Relaxed surfaces of Ni4Pd5 (Immm)

Miller indices refer to the conventional cell with roughly a = 2.7 Å, b = 8.2 Å, c = 11.0 Å. A slab's termination, or an adsorbate's site, needn't be the most stable one. Unless it was free, the lattice is the bulk crystal's, which may come from another functional.

A (011) slab (8 Ni and 10 Pd atoms, net moment 9.8 μB), relaxed in RPBE:
18
Lattice="2.7486 0 0 1.3743 6.9029 0 0 0 25.4039" pbc="T T F"
Pd 1.375 3.631 7.157
Pd 2.75 6.098 7.231
Ni 2.75 1.385 7.382
Ni 2.749 4.42 9.28
Ni 1.375 6.625 9.4
Pd 1.375 2.121 9.496
Pd 1.375 4.835 11.45
Pd 1.375 0.375 11.589
Ni 2.749 2.638 11.707
Ni 1.374 3.346 13.697
Pd 2.748 5.61 13.815
Pd 2.748 1.15 13.954
Pd 2.748 3.864 15.908
Ni 1.374 6.262 16.003
Ni 1.374 1.565 16.124
Ni 1.373 4.6 18.022
Pd 2.748 2.353 18.247
Pd 2.748 6.789 18.173

A (011) slab with H added as an adsorbate (1 H, 16 Ni and 20 Pd atoms, net moment 19.3 μB), relaxed in RPBE with the first 24 atoms held:
37
Lattice="5.4972 0 0 1.3743 6.9029 0 0 0 25.4039" pbc="T T F"
Pd 1.375 3.631 5.907
Pd 4.124 3.631 5.907
Pd 2.75 6.098 5.981
Pd 5.498 6.098 5.981
Ni 2.75 1.385 6.132
Ni 5.498 1.385 6.132
Ni 2.749 4.42 8.03
Ni 5.498 4.42 8.03
Pd 1.375 2.121 8.246
Pd 4.124 2.121 8.246
Ni 1.375 6.625 8.15
Ni 4.124 6.625 8.15
Pd 1.375 4.835 10.2
Pd 4.123 4.835 10.2
Pd 1.375 0.375 10.339
Pd 4.123 0.375 10.339
Ni 2.749 2.638 10.457
Ni 5.497 2.638 10.457
Ni 1.374 3.346 12.447
Ni 4.123 3.346 12.447
Pd 2.748 5.61 12.565
Pd 5.497 5.61 12.565
Pd 2.748 1.15 12.704
Pd 5.497 1.15 12.704
Pd 2.749 3.855 14.661
Pd 5.499 3.853 14.661
Ni 4.123 6.261 14.748
Ni 1.376 6.256 14.751
Ni 1.372 1.557 14.877
Ni 4.126 1.55 14.874
Ni 1.377 4.613 16.792
Ni 4.126 4.61 16.769
Pd 2.753 6.787 16.92
Pd 5.499 6.799 16.911
Pd 2.769 2.346 17.034
Pd 5.48 2.344 17.036
H 1.372 3.248 17.793

A (011) slab with H added as an adsorbate (1 H, 16 Ni and 20 Pd atoms, net moment 19.3 μB), relaxed in RPBE with the first 24 atoms held:
37
Lattice="5.4972 0 0 1.3743 6.9029 0 0 0 25.4039" pbc="T T F"
Pd 1.375 3.631 5.907
Pd 4.124 3.631 5.907
Pd 2.75 6.098 5.981
Pd 5.498 6.098 5.981
Ni 2.75 1.385 6.132
Ni 5.498 1.385 6.132
Ni 2.749 4.42 8.03
Ni 5.498 4.42 8.03
Pd 1.375 2.121 8.246
Pd 4.124 2.121 8.246
Ni 1.375 6.625 8.15
Ni 4.124 6.625 8.15
Pd 1.375 4.835 10.2
Pd 4.123 4.835 10.2
Pd 1.375 0.375 10.339
Pd 4.123 0.375 10.339
Ni 2.749 2.638 10.457
Ni 5.497 2.638 10.457
Ni 1.374 3.346 12.447
Ni 4.123 3.346 12.447
Pd 2.748 5.61 12.565
Pd 5.497 5.61 12.565
Pd 2.748 1.15 12.704
Pd 5.497 1.15 12.704
Pd 2.748 3.876 14.659
Pd 5.498 3.874 14.657
Ni 1.374 6.279 14.765
Ni 4.124 6.282 14.752
Ni 1.378 1.568 14.863
Ni 4.119 1.569 14.865
Ni 1.376 4.608 16.797
Ni 4.122 4.615 16.756
Pd 2.749 2.365 16.984
Pd 5.497 2.377 16.982
Pd 2.762 6.823 16.971
Pd 5.486 6.822 16.973
H 1.378 5.967 17.808

A (011) slab with H added as an adsorbate (1 H, 24 Ni and 30 Pd atoms, net moment 28.1 μB), relaxed in RPBE with the first 27 atoms held:
55
Lattice="4.1229 6.9029 0 -4.1229 6.9029 0 0 0 25.4039" pbc="T T F"
Pd -1.374 3.649 5.906
Pd 1.374 3.649 5.906
Pd 0 10.552 5.906
Pd -2.749 6.118 5.979
Pd 0 6.118 5.979
Pd 2.749 6.118 5.979
Ni 0 1.403 6.132
Ni -1.374 8.306 6.132
Ni 1.374 8.306 6.132
Ni 0 4.436 8.025
Ni -1.374 11.339 8.025
Ni 1.374 11.339 8.025
Ni -1.374 6.641 8.149
Ni 1.374 6.641 8.149
Ni 0 13.544 8.149
Pd -2.749 9.039 8.247
Pd 0 9.039 8.247
Pd 2.749 9.039 8.247
Pd -1.374 4.837 10.197
Pd 1.374 4.837 10.197
Pd 0 11.74 10.197
Pd -2.749 7.281 10.339
Pd 0 7.281 10.339
Pd 2.749 7.281 10.339
Ni 0 2.641 10.459
Ni -1.374 9.544 10.459
Ni 1.374 9.544 10.459
Ni -1.374 3.36 12.452
Ni 1.367 3.359 12.46
Ni 0.007 10.262 12.46
Pd -2.749 5.626 12.565
Pd 0.001 5.626 12.565
Pd 2.749 5.625 12.56
Pd -0.002 1.163 12.699
Pd -1.374 8.068 12.697
Pd 1.377 8.066 12.699
Pd 0.003 3.926 14.679
Pd -1.374 10.81 14.654
Pd 1.371 10.829 14.679
Ni -1.374 6.312 14.75
Ni 1.387 6.314 14.758
Ni -0.013 13.217 14.758
Ni -2.755 8.517 14.86
Ni 0.007 8.517 14.86
Ni 2.749 8.528 14.864
Ni -1.374 4.666 16.784
Ni 1.397 4.659 16.795
Ni -0.022 11.562 16.795
Pd -2.743 6.854 16.918
Pd -0.006 6.854 16.918
Pd 0.002 2.419 16.994
Pd 2.749 6.906 16.973
Pd -1.374 9.289 16.983
Pd 1.373 9.322 16.994
H 2.749 5.213 17.69

A (011) slab with H added as an adsorbate (1 H, 24 Ni and 30 Pd atoms, net moment 28.2 μB), relaxed in RPBE with the first 27 atoms held:
55
Lattice="4.1229 6.9029 0 -4.1229 6.9029 0 0 0 25.4039" pbc="T T F"
Pd -1.374 3.649 5.906
Pd 1.374 3.649 5.906
Pd 0 10.552 5.906
Pd -2.749 6.118 5.979
Pd 0 6.118 5.979
Pd 2.749 6.118 5.979
Ni 0 1.403 6.132
Ni -1.374 8.306 6.132
Ni 1.374 8.306 6.132
Ni 0 4.436 8.025
Ni -1.374 11.339 8.025
Ni 1.374 11.339 8.025
Ni -1.374 6.641 8.149
Ni 1.374 6.641 8.149
Ni 0 13.544 8.149
Pd -2.749 9.039 8.247
Pd 0 9.039 8.247
Pd 2.749 9.039 8.247
Pd -1.374 4.837 10.197
Pd 1.374 4.837 10.197
Pd 0 11.74 10.197
Pd -2.749 7.281 10.339
Pd 0 7.281 10.339
Pd 2.749 7.281 10.339
Ni 0 2.641 10.459
Ni -1.374 9.544 10.459
Ni 1.374 9.544 10.459
Ni -1.374 3.349 12.449
Ni 1.37 3.348 12.447
Ni 0.004 10.251 12.447
Pd -2.748 5.611 12.568
Pd 0 5.611 12.568
Pd 2.749 5.61 12.561
Pd -0.001 1.151 12.706
Pd -1.374 8.058 12.689
Pd 1.376 8.054 12.706
Pd -1.374 10.762 14.649
Pd -0.001 3.858 14.666
Pd 1.375 10.761 14.666
Ni -1.374 6.261 14.75
Ni 1.379 6.261 14.751
Ni -0.005 13.164 14.751
Ni -2.744 8.459 14.869
Ni -0.005 8.459 14.869
Ni 2.749 8.47 14.883
Ni -1.374 4.612 16.796
Ni 1.391 4.606 16.768
Ni -0.017 11.509 16.768
Pd -2.752 6.795 16.912
Pd 0.003 6.795 16.912
Pd 2.749 6.79 16.93
Pd 0.023 2.346 17.042
Pd 1.351 9.249 17.042
Pd -1.374 9.251 16.985
H -1.374 3.242 17.791

A (011) slab with H added as an adsorbate (1 H, 24 Ni and 30 Pd atoms, net moment 28.2 μB), relaxed in RPBE with the first 27 atoms held:
55
Lattice="4.1229 6.9029 0 -4.1229 6.9029 0 0 0 25.4039" pbc="T T F"
Pd -1.374 3.649 5.906
Pd 1.374 3.649 5.906
Pd 0 10.552 5.906
Pd -2.749 6.118 5.979
Pd 0 6.118 5.979
Pd 2.749 6.118 5.979
Ni 0 1.403 6.132
Ni -1.374 8.306 6.132
Ni 1.374 8.306 6.132
Ni 0 4.436 8.025
Ni -1.374 11.339 8.025
Ni 1.374 11.339 8.025
Ni -1.374 6.641 8.149
Ni 1.374 6.641 8.149
Ni 0 13.544 8.149
Pd -2.749 9.039 8.247
Pd 0 9.039 8.247
Pd 2.749 9.039 8.247
Pd -1.374 4.837 10.197
Pd 1.374 4.837 10.197
Pd 0 11.74 10.197
Pd -2.749 7.281 10.339
Pd 0 7.281 10.339
Pd 2.749 7.281 10.339
Ni 0 2.641 10.459
Ni -1.374 9.544 10.459
Ni 1.374 9.544 10.459
Ni -1.374 3.359 12.457
Ni 1.371 3.361 12.46
Ni 0.004 10.264 12.46
Pd -2.749 5.626 12.564
Pd 0 5.626 12.564
Pd 2.749 5.624 12.563
Pd -0.001 1.164 12.696
Pd -1.374 8.068 12.7
Pd 1.375 8.067 12.696
Pd 0.003 3.919 14.676
Ni -1.374 6.305 14.748
Ni 1.379 6.301 14.749
Pd -1.374 10.796 14.662
Pd 1.372 10.822 14.676
Ni -0.005 13.204 14.749
Ni -2.754 8.504 14.866
Ni 0.005 8.504 14.866
Ni 2.749 8.517 14.862
Ni -1.374 4.642 16.786
Ni 1.4 4.643 16.803
Ni -0.025 11.546 16.803
Pd -2.748 6.827 16.913
Pd 0 6.827 16.913
Pd 2.749 6.868 16.916
Pd -0.006 2.395 16.992
Pd -1.374 9.262 17.04
Pd 1.38 9.298 16.992
H -1.374 10.991 17.687

A (011) slab with CO added as an adsorbate (1 C, 24 Ni, 1 O and 30 Pd atoms, net moment 27.2 μB), relaxed in RPBE with the first 27 atoms held:
56
Lattice="4.1229 6.9029 0 -4.1229 6.9029 0 0 0 25.4039" pbc="T T F"
Pd -1.374 3.649 5.906
Pd 1.374 3.649 5.906
Pd 0 10.552 5.906
Pd -2.749 6.118 5.979
Pd 0 6.118 5.979
Pd 2.749 6.118 5.979
Ni 0 1.403 6.132
Ni -1.374 8.306 6.132
Ni 1.374 8.306 6.132
Ni 0 4.436 8.025
Ni -1.374 11.339 8.025
Ni 1.374 11.339 8.025
Ni -1.374 6.641 8.149
Ni 1.374 6.641 8.149
Ni 0 13.544 8.149
Pd -2.749 9.039 8.247
Pd 0 9.039 8.247
Pd 2.749 9.039 8.247
Pd -1.374 4.837 10.197
Pd 1.374 4.837 10.197
Pd 0 11.74 10.197
Pd -2.749 7.281 10.339
Pd 0 7.281 10.339
Pd 2.749 7.281 10.339
Ni 0 2.641 10.459
Ni -1.374 9.544 10.459
Ni 1.374 9.544 10.459
Ni 1.358 3.347 12.46
Ni -1.374 3.35 12.451
Ni 0.016 10.249 12.46
Pd -2.749 5.612 12.568
Pd 0 5.612 12.568
Pd 2.749 5.607 12.556
Pd -0.004 1.151 12.694
Pd -1.374 8.059 12.695
Pd 1.378 8.054 12.694
Pd -1.374 10.777 14.643
Pd 0.009 3.915 14.698
Ni -1.374 6.29 14.739
Ni 1.401 6.293 14.747
Pd 1.366 10.818 14.698
Ni -0.027 13.196 14.747
Ni -2.765 8.487 14.851
Ni 0.016 8.487 14.851
Ni 2.749 8.509 14.855
Ni -1.374 4.61 16.802
Ni 1.44 4.602 16.849
Ni -0.066 11.505 16.849
Pd -2.742 6.791 16.897
Pd -0.007 6.791 16.897
Pd 0.002 2.369 16.989
Pd 2.749 6.865 16.991
Pd -1.374 9.203 16.967
Pd 1.372 9.272 16.989
C 2.749 5.021 18.19
O 2.749 5.001 19.381

A (011) slab with CO added as an adsorbate (1 C, 24 Ni, 1 O and 30 Pd atoms, net moment 27.2 μB), relaxed in RPBE with the first 27 atoms held:
56
Lattice="4.1229 6.9029 0 -4.1229 6.9029 0 0 0 25.4039" pbc="T T F"
Pd -1.374 3.649 5.906
Pd 1.374 3.649 5.906
Pd 0 10.552 5.906
Pd -2.749 6.118 5.979
Pd 0 6.118 5.979
Pd 2.749 6.118 5.979
Ni 0 1.403 6.132
Ni -1.374 8.306 6.132
Ni 1.374 8.306 6.132
Ni 0 4.436 8.025
Ni -1.374 11.339 8.025
Ni 1.374 11.339 8.025
Ni -1.374 6.641 8.149
Ni 1.374 6.641 8.149
Ni 0 13.544 8.149
Pd -2.749 9.039 8.247
Pd 0 9.039 8.247
Pd 2.749 9.039 8.247
Pd -1.374 4.837 10.197
Pd 1.374 4.837 10.197
Pd 0 11.74 10.197
Pd -2.749 7.281 10.339
Pd 0 7.281 10.339
Pd 2.749 7.281 10.339
Ni 0 2.641 10.459
Ni -1.374 9.544 10.459
Ni 1.374 9.544 10.459
Ni -1.374 3.347 12.454
Ni 1.363 3.348 12.458
Ni 0.012 10.251 12.458
Pd -2.748 5.611 12.567
Pd 0 5.611 12.567
Pd 2.749 5.607 12.562
Pd -0.001 1.152 12.689
Pd -1.374 8.059 12.7
Pd 1.376 8.055 12.689
Pd 0.009 3.902 14.69
Ni -1.374 6.282 14.743
Ni 1.383 6.274 14.741
Pd -1.374 10.754 14.651
Pd 1.366 10.805 14.69
Ni -0.008 13.177 14.741
Ni 2.749 8.497 14.85
Ni -2.76 8.472 14.863
Ni 0.012 8.472 14.863
Ni -1.374 4.594 16.799
Ni 1.44 4.585 16.853
Pd -2.75 6.77 16.905
Pd 0.002 6.77 16.905
Pd 2.749 6.848 16.9
Ni -0.066 11.488 16.853
Pd -0.009 2.352 16.984
Pd 1.384 9.254 16.984
Pd -1.374 9.194 17.051
C -1.375 11.086 18.193
O -1.375 11.102 19.385

A (011) slab with CO added as an adsorbate (1 C, 24 Ni, 1 O and 30 Pd atoms, net moment 27.4 μB), relaxed in RPBE with the first 27 atoms held:
56
Lattice="4.1229 6.9029 0 -4.1229 6.9029 0 0 0 25.4039" pbc="T T F"
Pd -1.374 3.649 5.906
Pd 1.374 3.649 5.906
Pd 0 10.552 5.906
Pd -2.749 6.118 5.979
Pd 0 6.118 5.979
Pd 2.749 6.118 5.979
Ni 0 1.403 6.132
Ni -1.374 8.306 6.132
Ni 1.374 8.306 6.132
Ni 0 4.436 8.025
Ni -1.374 11.339 8.025
Ni 1.374 11.339 8.025
Ni -1.374 6.641 8.149
Ni 1.374 6.641 8.149
Ni 0 13.544 8.149
Pd -2.749 9.039 8.247
Pd 0 9.039 8.247
Pd 2.749 9.039 8.247
Pd -1.374 4.837 10.197
Pd 1.374 4.837 10.197
Pd 0 11.74 10.197
Pd -2.749 7.281 10.339
Pd 0 7.281 10.339
Pd 2.749 7.281 10.339
Ni 0 2.641 10.459
Ni -1.374 9.544 10.459
Ni 1.374 9.544 10.459
Ni -1.371 3.349 12.441
Ni 1.371 3.349 12.441
Ni 0 10.25 12.461
Pd -2.749 5.612 12.57
Pd 0 5.61 12.551
Pd 2.75 5.612 12.57
Pd 0 1.156 12.713
Pd -1.375 8.053 12.7
Pd 1.376 8.053 12.7
Pd 0 3.874 14.642
Pd -1.37 10.793 14.673
Pd 1.371 10.793 14.673
Ni -1.377 6.284 14.753
Ni 1.378 6.284 14.753
Ni 0 13.202 14.772
Ni -2.737 8.468 14.872
Ni 0 8.494 14.857
Ni 2.738 8.468 14.872
Ni -1.332 4.623 16.757
Ni 1.333 4.622 16.757
Ni 0 11.518 16.84
Pd 0 6.833 16.909
Pd 0 2.378 16.979
Pd -2.74 6.821 17.028
Pd 2.74 6.82 17.028
Pd -1.377 9.273 16.989
Pd 1.377 9.273 16.989
C 0.001 12.669 18.309
O 0.001 12.677 19.495
